Relaxed surfaces of HfO2 (P42/nmc)

Miller indices refer to the conventional cell with roughly a = 3.6 Å, c = 5.2 Å. A slab's termination, or an adsorbate's site, needn't be the most stable one. Unless it was free, the lattice is the bulk crystal's, which may come from another functional.

A (102) slab (10 Hf and 20 O atoms), relaxed in r2SCAN+rVV10:
30
Lattice="3.5687 0 0 0 8.8165 0 0 0 26.0922" pbc="T T F"
O 0 8.786 7.37
Hf 1.784 0.401 8.219
O 1.784 2.454 8.28
Hf 0 3.073 9.496
O 0 5.329 9.524
O 0 1.055 9.644
O 1.784 7.923 9.893
O 1.784 3.72 10.41
Hf 1.784 5.945 10.442
Hf 0 0.126 11.408
O 0 2.493 11.673
O 0 6.919 11.663
O 1.784 0.681 12.223
O 1.784 5.218 12.381
Hf 1.784 3.135 12.518
Hf 0 6.054 13.574
O 0 3.972 13.711
O 0 8.508 13.869
O 1.784 2.271 14.43
O 1.784 6.696 14.419
Hf 1.784 0.247 14.684
Hf 0 3.244 15.65
O 0 5.469 15.682
O 0 1.266 16.199
O 1.784 8.134 16.449
O 1.784 3.861 16.568
Hf 1.784 6.117 16.596
O 0 6.735 17.812
Hf 0 8.789 17.873
O 1.784 0.404 18.723

A (101) slab (20 Hf and 40 O atoms), relaxed in r2SCAN+rVV10:
60
Lattice="3.5687 0 0 0 12.5734 0 0 0 28.5226" pbc="T T F"
O 1.514 3.036 7.466
O 2.055 9.323 7.466
O 3.428 0.244 7.758
O 0.142 6.53 7.758
Hf 1.634 1.217 8.356
Hf 1.936 7.504 8.356
Hf 0.192 4.297 8.466
Hf 3.377 10.584 8.466
O 1.914 5.113 9.042
O 1.656 11.399 9.042
O 3.408 2.425 9.284
O 0.161 8.712 9.284
O 1.633 0.987 10.408
O 1.936 7.274 10.408
O 0.11 4.532 10.706
O 3.459 10.819 10.706
Hf 0.035 2.249 11.325
Hf 1.893 5.416 11.286
Hf 3.534 8.536 11.325
Hf 1.677 11.703 11.286
O 1.814 3.098 11.908
O 1.756 9.384 11.908
O 3.449 0.375 12.178
O 0.12 6.662 12.178
O 1.917 5.22 13.352
O 1.653 11.507 13.352
O 0.024 2.502 13.655
O 3.545 8.789 13.655
Hf 3.554 0.204 14.247
Hf 1.8 3.361 14.228
Hf 0.015 6.491 14.247
Hf 1.77 9.648 14.228
O 1.761 1.063 14.819
O 1.809 7.35 14.819
O 0.132 4.632 15.122
O 3.437 10.919 15.122
O 1.905 3.19 16.296
O 1.665 9.477 16.296
O 3.54 0.468 16.567
O 0.03 6.755 16.567
Hf 1.75 1.316 17.15
Hf 1.819 7.603 17.15
Hf 0.108 4.436 17.188
Hf 3.461 10.723 17.188
O 1.894 5.32 17.768
O 1.675 11.607 17.768
O 0.152 2.578 18.066
O 3.418 8.865 18.066
O 1.946 1.14 19.191
O 1.624 7.427 19.191
O 0.129 4.739 19.432
O 3.44 11.026 19.432
Hf 1.977 5.555 20.008
Hf 1.593 11.842 20.008
Hf 0.151 2.348 20.118
Hf 3.418 8.635 20.118
O 1.926 3.322 20.717
O 1.643 9.608 20.717
O 0.271 0.53 21.008
O 3.298 6.816 21.008

A (201) slab (14 Hf and 28 O atoms), relaxed in r2SCAN+rVV10:
42
Lattice="3.5687 0 0 0 10.9491 0 0 0 26.9817" pbc="T T F"
O 1.784 3.649 7.68
Hf 0 4.9 8.346
O 1.784 6.068 8.395
O 0 0.964 8.469
Hf 1.784 2.005 8.937
O 1.784 8.783 9.116
O 0 3.351 9.533
Hf 0 10.027 9.755
O 1.784 0.09 10.077
O 0 5.849 10.217
Hf 1.784 7.12 10.25
O 1.784 2.403 10.949
O 0 8.293 10.937
Hf 0 3.8 11.576
O 0 10.735 11.766
O 1.784 4.703 11.956
Hf 1.784 0.765 12.179
O 1.784 7.194 12.504
O 0 2.154 12.76
Hf 0 8.545 13.091
O 1.784 9.629 13.252
O 0 4.588 13.73
Hf 1.784 5.672 13.891
O 1.784 1.114 14.221
O 0 7.023 14.478
Hf 0 2.503 14.802
O 0 9.515 15.026
O 1.784 3.482 15.216
Hf 1.784 10.417 15.406
O 0 0.865 16.033
O 1.784 5.925 16.045
Hf 0 7.098 16.731
O 1.784 8.369 16.765
O 0 3.178 16.905
Hf 1.784 4.19 17.226
O 1.784 10.866 17.448
O 0 5.434 17.866
Hf 0 1.263 18.044
O 1.784 2.304 18.513
O 0 8.149 18.587
Hf 1.784 9.317 18.636
O 0 10.568 19.301

A (001) slab (6 Hf and 12 O atoms), relaxed in r2SCAN+rVV10:
18
Lattice="3.5687 0 0 0 3.5687 0 0 0 29.9954" pbc="T T F"
O 1.775 0.218 7.505
Hf 1.775 2.028 8.433
O 3.559 1.92 9.351
O 1.775 0.023 10.136
Hf 3.559 3.433 11.093
O 3.558 1.666 12.074
O 1.773 3.44 12.708
Hf 1.774 1.657 13.701
O 3.558 1.635 14.701
O 1.774 3.419 15.306
Hf 3.558 3.439 16.306
O 3.56 1.653 17.299
O 1.775 3.448 17.933
Hf 1.774 1.647 18.914
O 3.558 1.805 19.872
O 1.774 0.134 20.657
Hf 3.558 0.244 21.575
O 3.558 2.003 22.503

A (310) slab (20 Hf and 40 O atoms), relaxed in r2SCAN+rVV10 with the first 20 atoms held:
60
Lattice="5.1756 0 0 0 11.2853 0 0 0 26.2853" pbc="T T F"
Hf 2.588 0 11.45
Hf 0 5.643 11.45
O 1.028 3.95 12.014
O 3.616 3.95 12.014
O 1.56 9.593 12.014
O 4.147 9.593 12.014
Hf 0 2.257 12.578
Hf 2.588 7.9 12.578
O 1.028 0.564 13.143
O 3.616 0.564 13.143
O 1.56 6.207 13.143
O 4.147 6.207 13.143
Hf 2.588 4.514 13.707
Hf 0 10.157 13.707
O 1.56 2.821 14.271
O 4.147 2.821 14.271
O 1.028 8.464 14.271
O 3.616 8.464 14.271
Hf 2.588 1.129 14.835
Hf 0 6.771 14.835
O 3.946 0.191 7.559
O 3.818 5.834 7.559
Hf 4.943 4.376 8.325
Hf 2.82 10.019 8.325
O 1.006 2.671 8.624
O 3.653 2.861 8.575
O 1.582 8.314 8.624
O 4.111 8.504 8.575
Hf 4.934 1.138 9.059
Hf 2.83 6.781 9.059
O 1.414 5.122 9.438
O 1.174 10.764 9.438
O 3.992 5 9.918
O 3.772 10.643 9.918
Hf 2.494 3.294 10.236
Hf 0.094 8.936 10.236
O 4.037 1.705 10.826
O 3.727 7.348 10.826
O 1.484 1.659 10.952
O 1.104 7.302 10.952
O 0.899 5.04 15.515
O 3.514 5.089 15.454
O 1.688 10.683 15.515
O 4.25 10.731 15.454
Hf 4.776 3.467 16.17
Hf 2.987 9.11 16.17
O 0.95 1.72 16.351
O 1.637 7.363 16.351
O 3.54 1.647 16.655
O 4.223 7.289 16.655
Hf 2.198 5.436 17.149
Hf 0.39 11.078 17.149
O 0.943 3.894 17.735
O 1.644 9.537 17.735
O 3.491 3.962 17.756
O 4.273 9.604 17.756
Hf 2.101 2.301 17.916
Hf 0.487 7.943 17.916
O 1.137 0.816 18.736
O 1.451 6.459 18.736

A (111) slab (10 Hf and 20 O atoms), relaxed in r2SCAN+rVV10 with the first 12 atoms held:
30
Lattice="5.047 0 0 2.5235 5.758 0 0 0 26.1083" pbc="T T F"
O 6.309 4.395 10.902
Hf 5.047 2.44 11.353
O 1.262 0.485 11.804
O 3.785 0.963 12.036
Hf 2.523 4.766 12.487
O 1.262 2.811 12.938
O 3.785 3.289 13.171
Hf 2.523 1.334 13.621
O 6.309 5.138 14.072
O 3.785 5.615 14.305
Hf 5.047 3.66 14.755
O 3.785 1.706 15.206
O 3.467 2.748 7.504
Hf 4.578 1.241 8.252
O 6.17 5.179 8.385
O 3.54 5.536 8.7
Hf 2.518 3.704 8.992
O 5.932 2.316 9.417
O 3.461 1.649 9.778
Hf 4.942 5.686 10.157
O 3.767 3.926 10.663
O 1.279 2.174 15.445
Hf 5.152 0.415 15.951
O 6.633 4.451 16.331
O 4.162 3.785 16.692
Hf 2.529 2.396 17.116
O 1.507 0.564 17.408
O 3.924 0.921 17.723
Hf 5.516 4.859 17.857
O 1.58 3.353 18.604

A (311) slab (20 Hf and 40 O atoms), relaxed in r2SCAN+rVV10 with the first 22 atoms held:
60
Lattice="6.2867 0 0 -0.2092 9.5091 0 0 0 26.1394" pbc="T T F"
Hf 4.052 8.125 11.14
O 1.755 7.584 11.359
O 5.44 2.55 11.472
Hf 3.143 2.009 11.691
O 3.885 6.223 11.91
O 1.284 1.188 12.024
Hf 2.026 5.402 12.243
O 6.016 4.861 12.462
O 3.205 9.336 12.575
Hf 0.908 8.795 12.794
O 1.859 3.499 13.013
O 5.336 7.974 13.126
Hf 0 2.679 13.345
O 3.99 2.138 13.564
O 1.179 6.613 13.678
Hf 5.169 6.072 13.897
O 6.12 0.776 14.116
O 3.31 5.251 14.229
Hf 4.052 9.464 14.448
O 1.755 8.923 14.667
O 5.44 3.889 14.78
Hf 3.143 3.348 14.999
O -0.105 7.172 7.628
O 2.685 2.436 7.881
O 5.197 0.75 8.011
O 2.359 5.949 8.081
Hf 3.262 0.655 8.335
Hf 4.475 6.539 8.284
O 4.505 4.585 8.692
Hf 2.38 4.097 8.932
O 1.192 9.438 8.954
O 3.336 8.037 9.107
Hf 1.136 7.297 9.24
O 0.558 3.082 9.429
Hf 6.154 1.13 9.691
O 5.435 6.655 10.014
O 3.851 0.933 10.17
O 1.215 5.312 10.282
Hf 5.558 4.396 10.493
O 3.261 3.799 10.755
O 5.77 9.081 10.926
O 1.425 2.392 15.213
O 3.934 7.674 15.385
Hf 1.637 7.077 15.646
O 5.98 6.162 15.858
O 3.553 1.031 15.969
O 1.76 4.819 16.126
Hf 1.251 0.834 16.449
O 0.351 8.392 16.71
Hf 6.059 4.176 16.899
O 3.859 3.437 17.033
O 6.003 2.035 17.185
Hf 4.815 7.377 17.207
O 2.69 6.889 17.447
Hf 4.143 1.31 17.805
Hf 2.72 4.935 17.855
O 2.208 1.214 18.128
O 4.836 5.524 18.059
O 4.51 9.037 18.258
O 1.014 4.302 18.511
